Relaxed crystal structures

TiN2O2F6 (P-3m1), relaxed in r2SCAN+rVV10:
{"group": "P-3m1", "cell": {"a": 6.022, "c": 4.465}, "sites": [["Ti", "1a", 0, 0, 0], ["F", "6i", 0.1497, 0.8503, 0.2307], ["N", "2d", "1/3", "2/3", 0.9583], ["O", "2d", "1/3", "2/3", 0.7166]]}

(NO)(BF4) (Pnma), relaxed in r2SCAN+rVV10:
{"group": "Pnma", "cell": {"a": 8.937, "b": 5.112, "c": 6.947}, "sites": [["N", "4c", 0.2985, 0.25, 0.1228], ["O", "4c", 0.1816, 0.25, 0.1582], ["B", "4c", 0.041, 0.25, 0.7274], ["F", "4c", 0.1027, 0.25, 0.5431], ["F", "4c", 0.885, 0.25, 0.7207], ["F", "8d", 0.0905, 0.027, 0.829]]}

OF2 (Aea2), relaxed in r2SCANh:
{"group": "Aea2", "cell": {"a": 5.591, "b": 6.225, "c": 5.343}, "sites": [["O", "4a", 0, 0, 0], ["F", "8b", 0.1043, 0.1483, 0.161]]}

LiBe5NOF12 (P1), relaxed in r2SCAN+rVV10:
{"group": "P1", "cell": {"a": 6.543, "b": 6.624, "c": 7.216, "alpha": 102.68, "beta": 117.66, "gamma": 110.46}, "sites": [["Li", "1a", 0.7099, 0.3484, 0.8694], ["Be", "1a", 0.4747, 0.7413, 0.2197], ["Be", "1a", 0.7347, 0.4578, 0.2943], ["Be", "1a", 0.4404, 0.6419, 0.8093], ["Be", "1a", 0.2782, 0.8386, 0.4897], ["Be", "1a", 0.8951, 0.248, 0.5929], ["F", "1a", 0.4988, 0.5129, 0.2096], ["F", "1a", 0.7155, 0.3468, 0.4608], ["F", "1a", 0.4764, 0.8005, 0.6833], ["F", "1a", 0.1649, 0.388, 0.6149], ["F", "1a", 0.2582, 0.723, 0.2628], ["F", "1a", 0.7197, 0.2874, 0.1075], ["F", "1a", 0.6809, 0.6167, 0.9228], ["F", "1a", 0.3795, 0.107, 0.5634], ["F", "1a", 0.002, 0.7077, 0.4439], ["F", "1a", 0.3939, 0.756, -0.0119], ["F", "1a", 0.7514, 0.9743, 0.4235], ["F", "1a", 0.9428, 0.291, 0.8242], ["N", "1a", 0.2342, 0.2534, 0.3265], ["O", "1a", 0.0508, 0.1114, 0.158]]}

MgAl3NOF12 (Cm), relaxed in r2SCAN+rVV10:
{"group": "Cm", "cell": {"a": 11.881, "b": 6.896, "c": 6.971, "beta": 124.56}, "sites": [["Mg", "2a", 0, 0, 0], ["Al", "2a", 0.0016, 0, 0.5002], ["Al", "4b", 0.2517, 0.2501, 0.5013], ["N", "2a", 0.5425, 0, 0.9759], ["O", "2a", 0.594, 0, 0.8895], ["F", "2a", 0.0661, 0, 0.7994], ["F", "2a", 0.3071, 0, 0.5388], ["F", "2a", 0.6962, 0, 0.4592], ["F", "2a", 0.9352, 0, 0.2003], ["F", "4b", 0.1245, 0.187, 0.5539], ["F", "4b", 0.1313, 0.2107, 0.195], ["F", "4b", 0.3745, 0.2883, 0.804], ["F", "4b", 0.3786, 0.3132, 0.4464]]}

CaAl3NOF12 (R3m), relaxed in r2SCAN+rVV10:
{"group": "R3m", "cell": {"a": 6.977, "c": 18.805}, "sites": [["Ca", "3a", 0, 0, -0.0012], ["Al", "9b", 0.8337, 0.1663, 0.1667], ["F", "9b", 0.8567, 0.1433, 0.0744], ["F", "9b", 0.1446, 0.8554, 0.9251], ["F", "9b", 0.1268, 0.8732, 0.1763], ["F", "9b", 0.874, 0.126, 0.8215], ["N", "3a", 0, 0, 0.4697], ["O", "3a", 0, 0, 0.4128]]}

MgAl3NOF12 (P1), relaxed in r2SCAN+rVV10:
{"group": "P1", "cell": {"a": 7.023, "b": 7.021, "c": 14.39, "alpha": 90.02, "beta": 90.09, "gamma": 120.04}, "sites": [["Mg", "1a", 0.5066, 0.0002, 0.0008], ["Al", "1a", -0.0007, 0.4968, -0.0016], ["Al", "1a", 0.5032, 0.5009, 0.0002], ["Al", "1a", 0.4996, -0.0018, 0.25], ["Mg", "1a", 0.001, 0.5004, 0.2487], ["Al", "1a", 0.5007, 0.4984, 0.2488], ["Al", "1a", 0.4971, -0.0021, 0.5001], ["Al", "1a", 0.0007, 0.4979, 0.5014], ["Mg", "1a", 0.4946, 0.4942, 0.4995], ["Al", "1a", 0.4993, 0, 0.7495], ["Al", "1a", 0, 0.5008, 0.75], ["Al", "1a", 0.5004, 0.5003, 0.7506], ["F", "1a", 0.2225, 0.4387, 0.0099], ["F", "1a", 0.6053, 0.7852, 0.0112], ["F", "1a", 0.1853, 0.7867, 0.0082], ["F", "1a", 0.7804, 0.5595, 0.9786], ["F", "1a", 0.4017, 0.2145, 0.9831], ["F", "1a", 0.8183, 0.213, 0.9772], ["F", "1a", 0.2119, 0.3924, 0.2329], ["F", "1a", 0.5629, 0.78, 0.2332], ["F", "1a", 0.2148, 0.8135, 0.2392], ["F", "1a", 0.7859, 0.5984, 0.2618], ["F", "1a", 0.4403, 0.2182, 0.2689], ["F", "1a", 0.7877, 0.1824, 0.2702], ["F", "1a", 0.1793, 0.3905, 0.5211], ["F", "1a", 0.6023, 0.8154, 0.5171], ["F", "1a", 0.2212, 0.7779, 0.5221], ["F", "1a", 0.8177, 0.6058, 0.4923], ["F", "1a", 0.3917, 0.178, 0.4885], ["F", "1a", 0.7765, 0.2178, 0.4882], ["F", "1a", 0.2091, 0.421, 0.7374], ["F", "1a", 0.5815, 0.7912, 0.7348], ["F", "1a", 0.2078, 0.7897, 0.7322], ["F", "1a", 0.7924, 0.5824, 0.7657], ["F", "1a", 0.4181, 0.2093, 0.764], ["F", "1a", 0.7906, 0.2118, 0.7619], ["F", "1a", 0.5313, 0.0554, 0.1308], ["F", "1a", 0.9489, 0.4693, 0.1171], ["F", "1a", 0.5241, 0.4723, 0.1234], ["F", "1a", 0.4745, 0.9464, 0.3771], ["F", "1a", 0.0509, 0.5223, 0.3824], ["F", "1a", 0.4717, 0.5246, 0.3695], ["F", "1a", 0.5238, 0.0485, 0.6267], ["F", "1a", 0.9492, 0.4757, 0.6275], ["F", "1a", 0.5261, 0.4765, 0.6318], ["F", "1a", 0.4723, 0.9492, 0.8677], ["F", "1a", 0.0508, 0.5291, 0.8717], ["F", "1a", 0.4782, 0.5248, 0.8727], ["N", "1a", 0.0265, 0.0003, 0.9682], ["O", "1a", 0.0085, -0.0132, 0.8939], ["N", "1a", -0.0068, 0.0178, 0.2707], ["O", "1a", 0.0153, 0.0107, 0.3443], ["N", "1a", -0.0258, -0.0244, 0.5488], ["O", "1a", -0.0159, -0.0267, 0.6233]]}

MgAl3NOF12 (Pmm2), relaxed in r2SCAN+rVV10:
{"group": "Pmm2", "cell": {"a": 5.24, "b": 5.295, "c": 7.405}, "sites": [["Mg", "1a", 0, 0, 0], ["Al", "1a", 0, 0, 0.4882], ["Al", "1d", 0.5, 0.5, 0.0006], ["Al", "1d", 0.5, 0.5, 0.488], ["N", "1c", 0.5, 0, 0.8423], ["O", "1c", 0.5, 0, 0.6969], ["F", "1a", 0, 0, 0.2561], ["F", "1a", 0, 0, 0.7265], ["F", "1d", 0.5, 0.5, 0.2461], ["F", "1d", 0.5, 0.5, 0.7355], ["F", "4i", 0.2507, 0.254, 0.4892], ["F", "4i", 0.2573, 0.2674, 0.991]]}

MgAl3NOF12 (P1), relaxed in r2SCAN+rVV10:
{"group": "P1", "cell": {"a": 6.961, "b": 6.964, "c": 14.207, "alpha": 89.72, "beta": 89.67, "gamma": 60.53}, "sites": [["Mg", "1a", -0.0001, 0, 0], ["Mg", "1a", 0.012, 0.489, 0.2494], ["Mg", "1a", 0.5016, 0.498, 0.4966], ["Al", "1a", 0.0002, 0.9981, 0.4978], ["Al", "1a", 0.0028, 0.5, 0.4988], ["Al", "1a", 0.0093, 0.9944, 0.25], ["Al", "1a", 0.4972, 0.5046, 0.7485], ["Al", "1a", 0.5021, 0.5002, 0.9984], ["Al", "1a", 0.5065, 0.4899, 0.2479], ["Al", "1a", 0.9962, 0.0038, 0.7479], ["Al", "1a", 0.9975, 0.5035, 0.7483], ["Al", "1a", 0.9997, 0.4999, 0.9978], ["N", "1a", 0.4816, 0.9998, 0.9473], ["N", "1a", 0.4999, 0.0068, 0.5304], ["N", "1a", 0.5329, 0.963, 0.2276], ["O", "1a", 0.4915, 0.98, 0.6044], ["O", "1a", 0.4976, 0.967, 0.1539], ["O", "1a", 0.5058, 0.007, 0.8729], ["F", "1a", 0.0305, 0.5388, 0.8709], ["F", "1a", 0.0479, 0.5332, 0.3806], ["F", "1a", 0.0626, 0.2183, 0.4826], ["F", "1a", 0.0636, 0.9991, 0.6257], ["F", "1a", 0.0789, 0.2141, 0.7668], ["F", "1a", 0.0836, 0.9849, 0.1294], ["F", "1a", 0.1075, 0.1794, 0.2745], ["F", "1a", 0.1076, 0.2121, 0.9715], ["F", "1a", 0.2804, 0.4411, 0.0146], ["F", "1a", 0.2806, 0.8087, 0.4785], ["F", "1a", 0.2817, 0.7896, 0.7715], ["F", "1a", 0.2826, 0.7655, 0.2715], ["F", "1a", 0.2869, 0.4224, 0.731], ["F", "1a", 0.2885, 0.3944, 0.5254], ["F", "1a", 0.3139, 0.7824, 0.9721], ["F", "1a", 0.3211, 0.3941, 0.22], ["F", "1a", 0.4924, 0.572, 0.6303], ["F", "1a", 0.5003, 0.5667, 0.1213], ["F", "1a", 0.5011, 0.4375, 0.8714], ["F", "1a", 0.5172, 0.4192, 0.3671], ["F", "1a", 0.6896, 0.2202, 0.019], ["F", "1a", 0.6917, 0.596, 0.2655], ["F", "1a", 0.7091, 0.5836, 0.7708], ["F", "1a", 0.7117, 0.2198, 0.7261], ["F", "1a", 0.717, 0.6009, 0.4834], ["F", "1a", 0.7199, 0.1865, 0.5241], ["F", "1a", 0.7203, 0.5607, 0.9716], ["F", "1a", 0.7345, 0.2174, 0.2232], ["F", "1a", 0.8951, 0.7863, 0.014], ["F", "1a", 0.9061, 0.8081, 0.2281], ["F", "1a", 0.9174, 0.7917, 0.727], ["F", "1a", 0.929, 0.009, 0.8667], ["F", "1a", 0.937, 1, 0.3747], ["F", "1a", 0.9395, 0.7803, 0.525], ["F", "1a", 0.9624, 0.4701, 0.6264], ["F", "1a", 0.9673, 0.4544, 0.1161]]}
